Relaxed structures from a DFT study of BN (F-43m); in tension along [110]

They can include metastable forms, forms that only their symmetry keeps from distorting, and reference structures, such as a clean host or a free molecule. Many lattices were held, and may come from another functional.

The crystal (BN), relaxed in r2SCAN with its tensile strain held at 1% and its other strains free:
{"group": "Imm2", "cell": {"a": 2.553, "b": 2.578, "c": 3.602}, "sites": [["B", "2a", 0, 0, 0], ["N", "2b", 0, 0.5, 0.75]]}

The crystal (BN), relaxed in r2SCAN with its tensile strain held at 2.5% and its other strains free:
{"group": "Imm2", "cell": {"a": 2.553, "b": 2.616, "c": 3.591}, "sites": [["B", "2a", 0, 0, 0], ["N", "2b", 0, 0.5, 0.75]]}

The crystal (BN), relaxed in r2SCAN with its tensile strain held at 5% and its other strains free:
{"group": "Imm2", "cell": {"a": 2.553, "b": 2.68, "c": 3.573}, "sites": [["B", "2a", 0, 0, 0.0003], ["N", "2b", 0, 0.5, 0.7497]]}

The crystal (BN), relaxed in r2SCAN with its tensile strain held at 7.5% and its other strains free:
{"group": "Imm2", "cell": {"a": 2.551, "b": 2.744, "c": 3.556}, "sites": [["B", "2a", 0, 0, 0.0009], ["N", "2b", 0, 0.5, 0.7491]]}

The crystal (BN), relaxed in r2SCAN with its tensile strain held at 10% and its other strains free:
{"group": "Imm2", "cell": {"a": 2.55, "b": 2.808, "c": 3.539}, "sites": [["B", "2a", 0, 0, 0.0017], ["N", "2b", 0, 0.5, 0.7483]]}

The crystal (BN), relaxed in r2SCAN with its tensile strain held at 12.5% and its other strains free:
{"group": "Imm2", "cell": {"a": 2.549, "b": 2.872, "c": 3.524}, "sites": [["B", "2a", 0, 0, 0.0027], ["N", "2b", 0, 0.5, 0.7473]]}

The crystal (BN), relaxed in r2SCAN with its tensile strain held at 15% and its other strains free:
{"group": "Imm2", "cell": {"a": 2.548, "b": 2.936, "c": 3.508}, "sites": [["B", "2a", 0, 0, 0.0038], ["N", "2b", 0, 0.5, 0.7462]]}

The crystal (BN), relaxed in r2SCAN with its tensile strain held at 17.5% and its other strains free:
{"group": "Imm2", "cell": {"a": 2.546, "b": 2.999, "c": 3.494}, "sites": [["B", "2a", 0, 0, 0.0052], ["N", "2b", 0, 0.5, 0.7448]]}

The crystal (BN), relaxed in r2SCAN with its tensile strain held at 20% and its other strains free:
{"group": "Imm2", "cell": {"a": 2.544, "b": 3.063, "c": 3.481}, "sites": [["B", "2a", 0, 0, 0.0068], ["N", "2b", 0, 0.5, 0.7432]]}

The crystal (BN), relaxed in r2SCAN with its tensile strain held at 25% and its other strains free:
{"group": "Imm2", "cell": {"a": 2.541, "b": 3.191, "c": 3.46}, "sites": [["B", "2a", 0, 0, 0.011], ["N", "2b", 0, 0.5, 0.739]]}

The crystal (BN), relaxed in r2SCAN with its tensile strain held at 27.5% and its other strains free:
{"group": "Imm2", "cell": {"a": 2.539, "b": 3.255, "c": 3.453}, "sites": [["B", "2a", 0, 0, 0.0136], ["N", "2b", 0, 0.5, 0.7364]]}

The crystal (BN), relaxed in r2SCAN with its tensile strain held at 22.5% and its other strains free:
{"group": "Imm2", "cell": {"a": 2.543, "b": 3.127, "c": 3.471}, "sites": [["B", "2a", 0, 0, 0.0089], ["N", "2b", 0, 0.5, 0.7411]]}

The crystal (BN), relaxed in PBEsol with its tensile strain held at 1% and its other strains free:
{"group": "Imm2", "cell": {"a": 2.55, "b": 2.576, "c": 3.598}, "sites": [["B", "2a", 0, 0, 0.9999], ["N", "2b", 0, 0.5, 0.7501]]}

The crystal (BN), relaxed in PBEsol with its tensile strain held at 2.5% and its other strains free:
{"group": "Imm2", "cell": {"a": 2.551, "b": 2.614, "c": 3.586}, "sites": [["B", "2a", 0, 0, 0.9997], ["N", "2b", 0, 0.5, 0.7503]]}

The crystal (BN), relaxed in PBEsol with its tensile strain held at 5% and its other strains free:
{"group": "Imm2", "cell": {"a": 2.552, "b": 2.678, "c": 3.565}, "sites": [["B", "2b", 0, 0.5, 0.9997], ["N", "2a", 0, 0, 0.7503]]}

The crystal (BN), relaxed in PBEsol with its tensile strain held at 7.5% and its other strains free:
{"group": "Imm2", "cell": {"a": 2.551, "b": 2.741, "c": 3.546}, "sites": [["B", "2a", 0, 0, 0], ["N", "2b", 0, 0.5, 0.75]]}

The crystal (BN), relaxed in PBEsol with its tensile strain held at 10% and its other strains free:
{"group": "Imm2", "cell": {"a": 2.551, "b": 2.805, "c": 3.526}, "sites": [["B", "2a", 0, 0, 0.0004], ["N", "2b", 0, 0.5, 0.7496]]}

The crystal (BN), relaxed in PBEsol with its tensile strain held at 12.5% and its other strains free:
{"group": "Imm2", "cell": {"a": 2.55, "b": 2.869, "c": 3.507}, "sites": [["B", "2a", 0, 0, 0.001], ["N", "2b", 0, 0.5, 0.749]]}

The crystal (BN), relaxed in PBEsol with its tensile strain held at 15% and its other strains free:
{"group": "Imm2", "cell": {"a": 2.55, "b": 2.933, "c": 3.489}, "sites": [["B", "2a", 0, 0, 0.0019], ["N", "2b", 0, 0.5, 0.7481]]}

The crystal (BN), relaxed in PBEsol with its tensile strain held at 17.5% and its other strains free:
{"group": "Imm2", "cell": {"a": 2.549, "b": 2.996, "c": 3.471}, "sites": [["B", "2a", 0, 0, 0.0029], ["N", "2b", 0, 0.5, 0.7471]]}

The crystal (BN), relaxed in PBEsol with its tensile strain held at 20% and its other strains free:
{"group": "Imm2", "cell": {"a": 2.548, "b": 3.06, "c": 3.454}, "sites": [["B", "2a", 0, 0, 0.0041], ["N", "2b", 0, 0.5, 0.7459]]}

The crystal (BN), relaxed in PBEsol with its tensile strain held at 25% and its other strains free:
{"group": "Imm2", "cell": {"a": 2.546, "b": 3.188, "c": 3.423}, "sites": [["B", "2b", 0, 0.5, 0.0074], ["N", "2a", 0, 0, 0.7426]]}

The crystal (BN), relaxed in PBEsol with its tensile strain held at 27.5% and its other strains free:
{"group": "Imm2", "cell": {"a": 2.545, "b": 3.251, "c": 3.409}, "sites": [["B", "2a", 0, 0, 0.0095], ["N", "2b", 0, 0.5, 0.7405]]}

The crystal (BN), relaxed in PBEsol with its tensile strain held at 22.5% and its other strains free:
{"group": "Imm2", "cell": {"a": 2.547, "b": 3.124, "c": 3.438}, "sites": [["B", "2a", 0, 0, 0.0057], ["N", "2b", 0, 0.5, 0.7443]]}

The crystal (BN), relaxed in RPBE with its tensile strain held at 1% and its other strains free:
{"group": "Imm2", "cell": {"a": 2.576, "b": 2.602, "c": 3.636}, "sites": [["B", "2a", 0, 0, 0], ["N", "2b", 0, 0.5, 0.75]]}

The crystal (BN), relaxed in RPBE with its tensile strain held at 2.5% and its other strains free:
{"group": "Imm2", "cell": {"a": 2.576, "b": 2.641, "c": 3.624}, "sites": [["B", "2a", 0, 0, 0.9999], ["N", "2b", 0, 0.5, 0.7501]]}

The crystal (BN), relaxed in RPBE with its tensile strain held at 5% and its other strains free:
{"group": "Imm2", "cell": {"a": 2.576, "b": 2.705, "c": 3.606}, "sites": [["B", "2a", 0, 0, 0.0001], ["N", "2b", 0, 0.5, 0.7499]]}

The crystal (BN), relaxed in RPBE with its tensile strain held at 7.5% and its other strains free:
{"group": "Imm2", "cell": {"a": 2.575, "b": 2.769, "c": 3.589}, "sites": [["B", "2a", 0, 0, 0.0007], ["N", "2b", 0, 0.5, 0.7493]]}

The crystal (BN), relaxed in RPBE with its tensile strain held at 10% and its other strains free:
{"group": "Imm2", "cell": {"a": 2.574, "b": 2.834, "c": 3.573}, "sites": [["B", "2a", 0, 0, 0.0014], ["N", "2b", 0, 0.5, 0.7486]]}

The crystal (BN), relaxed in RPBE with its tensile strain held at 12.5% and its other strains free:
{"group": "Imm2", "cell": {"a": 2.573, "b": 2.898, "c": 3.558}, "sites": [["B", "2a", 0, 0, 0.0024], ["N", "2b", 0, 0.5, 0.7476]]}

The crystal (BN), relaxed in RPBE with its tensile strain held at 15% and its other strains free:
{"group": "Imm2", "cell": {"a": 2.571, "b": 2.963, "c": 3.543}, "sites": [["B", "2a", 0, 0, 0.0035], ["N", "2b", 0, 0.5, 0.7465]]}

The crystal (BN), relaxed in RPBE with its tensile strain held at 17.5% and its other strains free:
{"group": "Imm2", "cell": {"a": 2.57, "b": 3.027, "c": 3.529}, "sites": [["B", "2a", 0, 0, 0.0048], ["N", "2b", 0, 0.5, 0.7452]]}

The crystal (BN), relaxed in RPBE with its tensile strain held at 25% and its other strains free:
{"group": "Imm2", "cell": {"a": 2.564, "b": 3.22, "c": 3.5}, "sites": [["B", "2a", 0, 0, 0.0107], ["N", "2b", 0, 0.5, 0.7393]]}

The crystal (BN), relaxed in RPBE with its tensile strain held at 22.5% and its other strains free:
{"group": "Imm2", "cell": {"a": 2.566, "b": 3.156, "c": 3.509}, "sites": [["B", "2a", 0, 0, 0.0085], ["N", "2b", 0, 0.5, 0.7415]]}

The crystal (BN), relaxed in RPBE with its tensile strain held at 20% and its other strains free:
{"group": "Imm2", "cell": {"a": 2.568, "b": 3.091, "c": 3.516}, "sites": [["B", "2a", 0, 0, 0.0065], ["N", "2b", 0, 0.5, 0.7435]]}
